Relaxed surfaces of NiTi2O5 (Cmcm)

Miller indices refer to the conventional cell with roughly a = 3.8 Å, b = 9.6 Å, c = 9.9 Å. A slab's termination, or an adsorbate's site, needn't be the most stable one. Unless it was free, the lattice is the bulk crystal's, which may come from another functional.

A (110) slab with H added as an adsorbate (1 H, 12 Ni, 60 O and 24 Ti atoms, net moment 0.5 μB), relaxed in r2SCAN with the first 48 atoms held:
97
Lattice="-10.2814 0 0 -5.1407 -9.9195 0 0 0 23.966" pbc="T T F"
O -13.376 -7.44 6.23
O -8.235 -7.44 6.23
O -9.196 -4.44 6.176
O -4.055 -4.44 6.176
O -9.196 -0.52 6.176
O -4.055 -0.52 6.176
Ni -8.225 -2.48 6.593
Ni -3.084 -2.48 6.593
Ti -12.996 -9.178 6.849
Ti -7.856 -9.178 6.849
Ti -12.996 -5.702 6.849
Ti -7.856 -5.702 6.849
O -12.024 -3.855 6.813
O -6.883 -3.855 6.813
O -6.883 -1.105 6.813
O -1.742 -1.105 6.813
O -11.254 -8.815 7.419
O -6.113 -8.815 7.419
O -11.254 -6.064 7.419
O -6.113 -6.064 7.419
Ti -10.443 -4.317 7.537
Ti -5.302 -4.317 7.537
Ti -10.443 -0.643 7.537
Ti -5.302 -0.643 7.537
Ni -10.055 -7.44 8.017
Ni -4.915 -7.44 8.017
O -9.657 -2.48 7.956
O -4.516 -2.48 7.956
O -13.958 -9.116 8.385
O -8.817 -9.116 8.385
O -8.817 -5.764 8.385
O -3.676 -5.764 8.385
O -10.713 -4.37 9.578
O -5.573 -4.37 9.578
O -5.573 -0.59 9.578
O -0.432 -0.59 9.578
O -9.983 -7.44 10.013
O -4.842 -7.44 10.013
Ni -9.63 -2.48 9.955
Ni -4.489 -2.48 9.955
Ti -14.312 -9.242 10.363
Ti -9.171 -9.242 10.363
Ti -9.171 -5.638 10.363
Ti -4.03 -5.638 10.363
O -8.317 -3.845 10.444
O -3.176 -3.845 10.444
O -8.317 -1.115 10.444
O -3.176 -1.115 10.444
O -12.683 -8.807 11.025
O -7.554 -8.801 11.03
O -12.695 -6.079 11.03
O -7.542 -6.073 11.025
Ti -11.828 -4.271 11.101
Ti -6.688 -4.28 11.098
Ti -6.688 -0.68 11.098
Ti -1.546 -0.689 11.101
O -11.064 -2.48 11.41
Ni -11.372 -7.431 11.511
Ni -6.232 -7.448 11.511
O -5.884 -2.48 11.465
O -10.297 -9.34 11.891
O -5.142 -9.332 11.903
O -10.283 -5.547 11.903
O -5.156 -5.539 11.891
O -12.188 -4.157 13.109
O -7.027 -4.173 13.102
O -7.027 -0.786 13.102
O -1.907 -0.803 13.109
Ni -10.868 -2.479 13.386
O -11.319 -7.433 13.522
O -6.178 -7.446 13.521
Ni -5.799 -2.479 13.463
Ti -10.583 -9.28 13.901
Ti -5.404 -9.28 13.938
Ti -10.545 -5.598 13.938
Ti -5.442 -5.598 13.901
O -9.731 -3.85 14.063
O -4.607 -3.85 14.103
O -9.731 -1.109 14.063
O -4.607 -1.109 14.103
O -8.939 -8.799 14.554
O -3.798 -6.079 14.555
Ti -2.882 -4.332 14.598
Ti -7.999 -4.213 14.64
Ti -7.999 -0.746 14.64
Ti -2.882 -0.627 14.598
O -14.127 -8.83 14.709
O -8.987 -6.049 14.708
Ni -12.77 -7.483 14.881
Ni -7.63 -7.395 14.88
O -11.791 -9.385 15.297
O -6.652 -9.414 15.327
O -11.792 -5.463 15.328
O -6.65 -5.494 15.297
O -7.633 -2.48 15.276
O -2.578 -2.479 15.526
H -1.847 -2.478 16.155

A (110) slab with H added as an adsorbate (1 H, 12 Ni, 60 O and 24 Ti atoms, net moment 1 μB), relaxed in r2SCAN with the first 48 atoms held:
97
Lattice="-10.2814 0 0 -5.1407 -9.9195 0 0 0 23.966" pbc="T T F"
O -13.376 -7.44 6.23
O -8.235 -7.44 6.23
O -9.196 -4.44 6.176
O -4.055 -4.44 6.176
O -9.196 -0.52 6.176
O -4.055 -0.52 6.176
Ni -8.225 -2.48 6.593
Ni -3.084 -2.48 6.593
Ti -12.996 -9.178 6.849
Ti -7.856 -9.178 6.849
Ti -12.996 -5.702 6.849
Ti -7.856 -5.702 6.849
O -12.024 -3.855 6.813
O -6.883 -3.855 6.813
O -6.883 -1.105 6.813
O -1.742 -1.105 6.813
O -11.254 -8.815 7.419
O -6.113 -8.815 7.419
O -11.254 -6.064 7.419
O -6.113 -6.064 7.419
Ti -10.443 -4.317 7.537
Ti -5.302 -4.317 7.537
Ti -10.443 -0.643 7.537
Ti -5.302 -0.643 7.537
Ni -10.055 -7.44 8.017
Ni -4.915 -7.44 8.017
O -9.657 -2.48 7.956
O -4.516 -2.48 7.956
O -13.958 -9.116 8.385
O -8.817 -9.116 8.385
O -8.817 -5.764 8.385
O -3.676 -5.764 8.385
O -10.713 -4.37 9.578
O -5.573 -4.37 9.578
O -5.573 -0.59 9.578
O -0.432 -0.59 9.578
O -9.983 -7.44 10.013
O -4.842 -7.44 10.013
Ni -9.63 -2.48 9.955
Ni -4.489 -2.48 9.955
Ti -14.312 -9.242 10.363
Ti -9.171 -9.242 10.363
Ti -9.171 -5.638 10.363
Ti -4.03 -5.638 10.363
O -8.317 -3.845 10.444
O -3.176 -3.845 10.444
O -8.317 -1.115 10.444
O -3.176 -1.115 10.444
O -12.691 -8.8 11.027
O -7.551 -8.805 11.035
O -12.676 -6.072 11.02
O -7.541 -6.08 11.016
Ti -11.832 -4.286 11.097
Ti -6.694 -4.286 11.099
Ti -6.697 -0.681 11.107
Ti -1.547 -0.673 11.108
O -11.032 -2.486 11.439
O -5.878 -2.481 11.446
Ni -6.225 -7.451 11.518
Ni -11.372 -7.442 11.516
O -10.309 -9.307 11.886
O -5.149 -9.331 11.889
O -5.137 -5.564 11.893
O -10.26 -5.52 11.901
O -12.168 -4.183 13.101
O -7.051 -4.161 13.056
O -7.08 -0.812 13.062
O -1.916 -0.832 13.087
Ni -10.921 -2.512 13.411
Ni -5.864 -2.475 13.448
O -6.181 -7.463 13.526
O -11.272 -7.334 13.547
Ti -10.595 -9.28 13.906
Ti -5.347 -5.662 13.926
Ti -10.516 -5.616 13.912
Ti -5.455 -9.315 13.975
O -9.7 -3.847 14.049
O -4.643 -3.848 14.026
O -9.747 -1.136 13.978
O -4.654 -1.1 14.026
O -9.008 -8.817 14.632
Ni -12.851 -7.702 14.626
O -3.694 -6.053 14.577
Ti -7.96 -4.231 14.607
Ti -2.934 -4.164 14.582
Ti -8.04 -0.77 14.625
Ti -2.912 -0.738 14.606
O -8.955 -6.061 14.67
O -14.272 -8.929 14.914
Ni -7.636 -7.474 14.875
O -11.85 -9.416 15.246
O -7.6 -2.489 15.242
O -6.737 -9.426 15.314
O -6.606 -5.496 15.272
O -2.575 -2.465 15.27
O -11.666 -5.137 15.532
H -11.182 -4.575 16.147

A (110) slab (12 Ni, 60 O and 24 Ti atoms), relaxed in r2SCAN with the first 48 atoms held:
96
Lattice="-10.2814 0 0 -5.1407 -9.9195 0 0 0 23.966" pbc="T T F"
O -13.376 -7.44 6.23
O -8.235 -7.44 6.23
O -9.196 -4.44 6.176
O -4.055 -4.44 6.176
O -9.196 -0.52 6.176
O -4.055 -0.52 6.176
Ni -8.225 -2.48 6.593
Ni -3.084 -2.48 6.593
Ti -12.996 -9.178 6.849
Ti -7.856 -9.178 6.849
Ti -12.996 -5.702 6.849
Ti -7.856 -5.702 6.849
O -12.024 -3.855 6.813
O -6.883 -3.855 6.813
O -6.883 -1.105 6.813
O -1.742 -1.105 6.813
O -11.254 -8.815 7.419
O -6.113 -8.815 7.419
O -11.254 -6.064 7.419
O -6.113 -6.064 7.419
Ti -10.443 -4.317 7.537
Ti -5.302 -4.317 7.537
Ti -10.443 -0.643 7.537
Ti -5.302 -0.643 7.537
Ni -10.055 -7.44 8.017
Ni -4.915 -7.44 8.017
O -9.657 -2.48 7.956
O -4.516 -2.48 7.956
O -13.958 -9.116 8.385
O -8.817 -9.116 8.385
O -8.817 -5.764 8.385
O -3.676 -5.764 8.385
O -10.713 -4.37 9.578
O -5.573 -4.37 9.578
O -5.573 -0.59 9.578
O -0.432 -0.59 9.578
O -9.983 -7.44 10.013
O -4.842 -7.44 10.013
Ni -9.63 -2.48 9.955
Ni -4.489 -2.48 9.955
Ti -14.312 -9.242 10.363
Ti -9.171 -9.242 10.363
Ti -9.171 -5.638 10.363
Ti -4.03 -5.638 10.363
O -8.317 -3.845 10.444
O -3.176 -3.845 10.444
O -8.317 -1.115 10.444
O -3.176 -1.115 10.444
O -12.686 -8.805 11.023
O -7.544 -8.805 11.02
O -12.684 -6.074 11.021
O -7.545 -6.074 11.023
Ti -11.831 -4.283 11.102
Ti -6.69 -4.282 11.103
Ti -6.69 -0.678 11.103
Ti -1.549 -0.677 11.102
Ni -11.372 -7.439 11.511
Ni -6.231 -7.44 11.511
O -11.019 -2.479 11.453
O -5.878 -2.48 11.452
O -10.288 -9.328 11.888
O -5.149 -9.331 11.888
O -5.148 -5.552 11.888
O -10.288 -5.55 11.888
O -12.182 -4.157 13.082
O -7.044 -4.158 13.08
O -7.044 -0.804 13.08
O -1.902 -0.802 13.082
Ni -10.944 -2.48 13.447
Ni -5.808 -2.48 13.449
O -11.345 -7.437 13.51
O -6.205 -7.441 13.511
Ti -10.558 -9.277 13.929
Ti -5.42 -9.276 13.929
Ti -10.56 -5.603 13.93
Ti -5.418 -5.603 13.931
O -9.746 -3.856 14.043
O -4.607 -3.855 14.045
O -9.748 -1.104 14.047
O -4.608 -1.105 14.048
O -14.118 -8.814 14.649
Ti -8.006 -4.218 14.617
Ti -2.864 -4.218 14.618
Ti -8.006 -0.742 14.617
Ti -2.864 -0.742 14.618
O -8.978 -8.814 14.651
O -8.977 -6.062 14.655
O -3.837 -6.064 14.657
Ni -12.776 -7.441 14.875
Ni -7.636 -7.438 14.875
O -7.627 -2.48 15.238
O -2.488 -2.48 15.237
O -11.806 -9.398 15.289
O -6.666 -9.401 15.291
O -11.804 -5.476 15.292
O -6.663 -5.48 15.291
